Relaxed structures from a DFT study of one Co atom on free-standing pristine graphene, at 4% biaxial tension

They can include metastable forms and reference structures, such as a clean host or a free molecule. Learned potentials proposed many of the starting structures, and made any amorphous part.

A slab (C72Co, net moment 1 μB), relaxed in r2SCAN+rVV10:
73
Lattice="15.3176 0 0 -7.6588 13.2655 0 0 0 14" pbc="T T F"
C 1.294 0.726 0.015
C 3.834 0.736 0.001
C 6.383 0.737 0.001
C 8.933 0.737 0.001
C 11.481 0.736 0.001
C 14.02 0.726 0.014
C 2.561 1.473 0.004
C 5.108 1.475 0.001
C 7.657 1.474 0.001
C 10.206 1.475 0
C 12.754 1.473 0.003
C 5.107 2.948 0.001
C 7.658 2.948 0.001
C 10.208 2.948 0.001
C -0.001 2.971 0.013
C 2.557 2.951 0.003
C 12.758 2.951 0.003
C -1.281 3.694 0.003
C 1.279 3.694 0.003
C 3.829 3.685 0.001
C 6.381 3.685 0.001
C 8.933 3.686 0.001
C 11.486 3.685 0.001
C -1.28 5.165 0.001
C 1.277 5.165 0.001
C 3.829 5.161 0.001
C 6.382 5.159 0.001
C 8.934 5.159 0.001
C 11.486 5.161 0.001
C -2.557 5.899 0
C -0.001 5.899 0.001
C 2.554 5.899 0
C 5.105 5.896 0.001
C 7.657 5.896 0.001
C 10.21 5.896 0.001
C -2.555 7.371 0.001
C -0.001 7.372 0.001
C 2.552 7.371 0.001
C 5.104 7.37 0.001
C 7.658 7.369 0.001
C 10.211 7.37 0.001
C -3.831 8.107 0.001
C -1.278 8.108 0.001
C 1.275 8.108 0.001
C 3.828 8.107 0.001
C 6.381 8.107 0.001
C 8.934 8.107 0.001
C -3.83 9.58 0.001
C -1.277 9.581 0.001
C 1.275 9.581 0.001
C 3.827 9.58 0.001
C 6.38 9.579 0.001
C 8.935 9.579 0.001
C -5.106 10.314 0.001
C -2.554 10.317 0.001
C -0.001 10.318 0.001
C 2.551 10.317 0.001
C 5.103 10.314 0
C 7.657 10.317 0.001
C -5.103 11.787 0.001
C -2.552 11.791 0.001
C -0.001 11.791 0.001
C 2.55 11.79 0.001
C 5.101 11.787 0.001
C 7.658 11.785 0.003
C -6.378 12.521 0.004
C -3.828 12.527 0.002
C -1.277 12.528 0.001
C 1.274 12.528 0.001
C 3.825 12.527 0.001
C 6.375 12.521 0.003
C -0.001 1.474 0.052
Co 0.002 1.466 2.043

A slab (C72Co, net moment 1 μB), relaxed in r2SCAN+rVV10:
73
Lattice="15.3176 0 0 -7.6588 13.2655 0 0 0 14" pbc="T T F"
C 1.3 0.765 6.272
C 3.845 0.757 6.303
C 6.393 0.752 6.305
C 8.94 0.753 6.305
C 11.489 0.757 6.304
C 14.037 0.759 6.267
C 0.01 1.509 6.272
C 2.582 1.503 6.298
C 5.118 1.491 6.304
C 7.666 1.49 6.306
C 10.213 1.492 6.304
C 12.75 1.502 6.303
C 0.008 2.989 6.298
C 2.569 2.971 6.299
C 5.116 2.965 6.304
C 7.666 2.965 6.306
C 10.216 2.965 6.304
C 12.764 2.967 6.303
C -1.269 3.71 6.303
C 1.286 3.711 6.299
C 3.841 3.704 6.303
C 6.391 3.702 6.305
C 8.939 3.702 6.305
C 11.49 3.704 6.304
C -1.269 5.179 6.304
C 1.286 5.18 6.303
C 3.839 5.178 6.305
C 6.391 5.174 6.306
C 8.941 5.174 6.306
C 11.494 5.176 6.305
C -2.547 5.914 6.305
C 0.008 5.915 6.304
C 2.563 5.914 6.305
C 5.113 5.911 6.305
C 7.665 5.909 6.305
C 10.219 5.912 6.306
C -2.545 7.385 6.306
C 0.009 7.386 6.305
C 2.561 7.385 6.305
C 5.111 7.381 6.305
C 7.666 7.381 6.304
C 10.221 7.382 6.305
C -3.82 8.12 6.305
C -1.268 8.122 6.306
C 1.283 8.122 6.306
C 3.835 8.118 6.305
C 6.388 8.116 6.304
C 8.943 8.117 6.304
C -3.817 9.592 6.304
C -1.266 9.594 6.305
C 1.283 9.594 6.306
C 3.833 9.591 6.304
C 6.387 9.585 6.299
C 8.942 9.586 6.303
C -5.091 10.329 6.303
C -2.543 10.331 6.304
C 0.008 10.331 6.306
C 2.558 10.33 6.304
C 5.105 10.325 6.299
C 7.666 10.307 6.298
C -5.077 11.794 6.302
C -2.54 11.804 6.304
C 0.008 11.806 6.306
C 2.556 11.805 6.304
C 5.092 11.793 6.298
C 7.664 11.787 6.272
C -6.363 12.537 6.267
C -3.815 12.539 6.303
C -1.266 12.543 6.305
C 1.281 12.544 6.305
C 3.829 12.539 6.303
C 6.374 12.531 6.272
Co 0.006 0.013 7.733

A slab (C72Co, net moment 3 μB), relaxed in r2SCAN+rVV10:
73
Lattice="15.3176 0 0 -7.6588 13.2655 0 0 0 14" pbc="T T F"
C 3.838 0.745 6.303
C 6.386 0.739 6.302
C 8.933 0.74 6.301
C 11.481 0.744 6.301
C 14.029 0.747 6.267
C 1.293 0.752 6.272
C 0.003 1.497 6.272
C 2.575 1.49 6.298
C 5.111 1.479 6.303
C 7.658 1.477 6.302
C 10.206 1.479 6.301
C 12.743 1.489 6.301
C 0.001 2.976 6.298
C 2.562 2.958 6.299
C 5.109 2.953 6.302
C 7.659 2.952 6.302
C 10.209 2.952 6.301
C 12.757 2.954 6.302
C -1.276 3.697 6.302
C 1.279 3.699 6.299
C 3.834 3.692 6.302
C 6.383 3.689 6.302
C 8.932 3.689 6.302
C 11.483 3.691 6.301
C -1.277 5.166 6.302
C 1.279 5.167 6.302
C 3.832 5.165 6.302
C 6.383 5.161 6.302
C 8.934 5.161 6.301
C 11.486 5.164 6.302
C -2.555 5.901 6.302
C 0.001 5.902 6.302
C 2.555 5.902 6.302
C 5.106 5.899 6.302
C 7.658 5.897 6.301
C 10.211 5.899 6.302
C -2.552 7.372 6.302
C 0.001 7.374 6.302
C 2.553 7.372 6.302
C 5.104 7.369 6.301
C 7.658 7.369 6.3
C 10.214 7.37 6.301
C -3.828 8.107 6.301
C -1.275 8.11 6.302
C 1.276 8.11 6.302
C 3.828 8.106 6.301
C 6.381 8.104 6.3
C 8.936 8.104 6.301
C -3.824 9.58 6.301
C -1.273 9.581 6.302
C 1.276 9.582 6.301
C 3.826 9.579 6.3
C 6.38 9.572 6.296
C 8.935 9.574 6.3
C -5.098 10.316 6.301
C -2.55 10.318 6.301
C 0.001 10.319 6.302
C 2.55 10.318 6.3
C 5.098 10.312 6.296
C 7.658 10.295 6.295
C -5.084 11.782 6.301
C -2.547 11.791 6.301
C 0.001 11.794 6.302
C 2.549 11.792 6.301
C 5.085 11.781 6.295
C 7.656 11.774 6.27
C -6.37 12.524 6.267
C -3.822 12.526 6.302
C -1.273 12.531 6.302
C 1.274 12.531 6.301
C 3.822 12.526 6.3
C 6.366 12.519 6.27
Co 0 0.003 7.733

A slab (C72Co, net moment 3 μB), relaxed in r2SCAN+rVV10:
73
Lattice="15.3176 0 0 -7.6588 13.2655 0 0 0 14" pbc="T T F"
Co 7.659 13.244 6.78
C 1.413 1.14 6.922
C 0.274 1.795 6.937
C 5.965 12.61 6.948
C 13.629 0.661 6.969
C 7.933 11.471 7.001
C -6.244 12.131 7.009
C 3.893 0.752 7.137
C 12.581 1.54 7.104
C 2.692 1.599 7.079
C 12.715 2.998 7.144
C 0.033 3.134 7.086
C -1.297 3.751 7.139
C 6.361 9.515 7.149
C 7.694 10.125 7.123
C 5.059 10.268 7.142
C -4.957 11.663 7.125
C 4.924 11.731 7.095
C -3.763 12.512 7.149
C 6.383 0.737 7.208
C 8.874 0.741 7.217
C 11.348 0.751 7.167
C 5.131 1.484 7.188
C 7.632 1.482 7.217
C 10.119 1.487 7.205
C 5.128 2.977 7.201
C 7.648 2.953 7.217
C 10.171 2.956 7.206
C 2.628 3.067 7.156
C 6.385 3.698 7.214
C 8.916 3.686 7.216
C 11.46 3.707 7.192
C 1.338 3.813 7.157
C 3.88 3.758 7.201
C -1.282 5.19 7.19
C 1.311 5.243 7.201
C 3.858 5.21 7.216
C 6.387 5.163 7.217
C 8.932 5.151 7.218
C 11.485 5.161 7.209
C -2.555 5.898 7.209
C 0.013 5.933 7.203
C 2.58 5.95 7.216
C 5.122 5.913 7.217
C 7.663 5.882 7.217
C 10.215 5.873 7.218
C 7.668 7.333 7.208
C 10.239 7.317 7.22
C -2.535 7.353 7.218
C 0.008 7.383 7.215
C 2.558 7.395 7.217
C 5.103 7.366 7.208
C 8.97 8.022 7.211
C -3.797 8.056 7.22
C -1.269 8.103 7.217
C 1.277 8.116 7.216
C 3.827 8.105 7.208
C 6.375 8.074 7.194
C -3.773 9.507 7.211
C 8.992 9.453 7.184
C -1.266 9.567 7.217
C 1.263 9.581 7.215
C 3.806 9.561 7.191
C -5.024 10.205 7.183
C -2.527 10.289 7.209
C -0.006 10.314 7.217
C 2.516 10.311 7.204
C -2.521 11.779 7.194
C -0.023 11.785 7.217
C 2.463 11.783 7.205
C -1.274 12.528 7.208
C 1.216 12.528 7.217
C 3.689 12.52 7.167
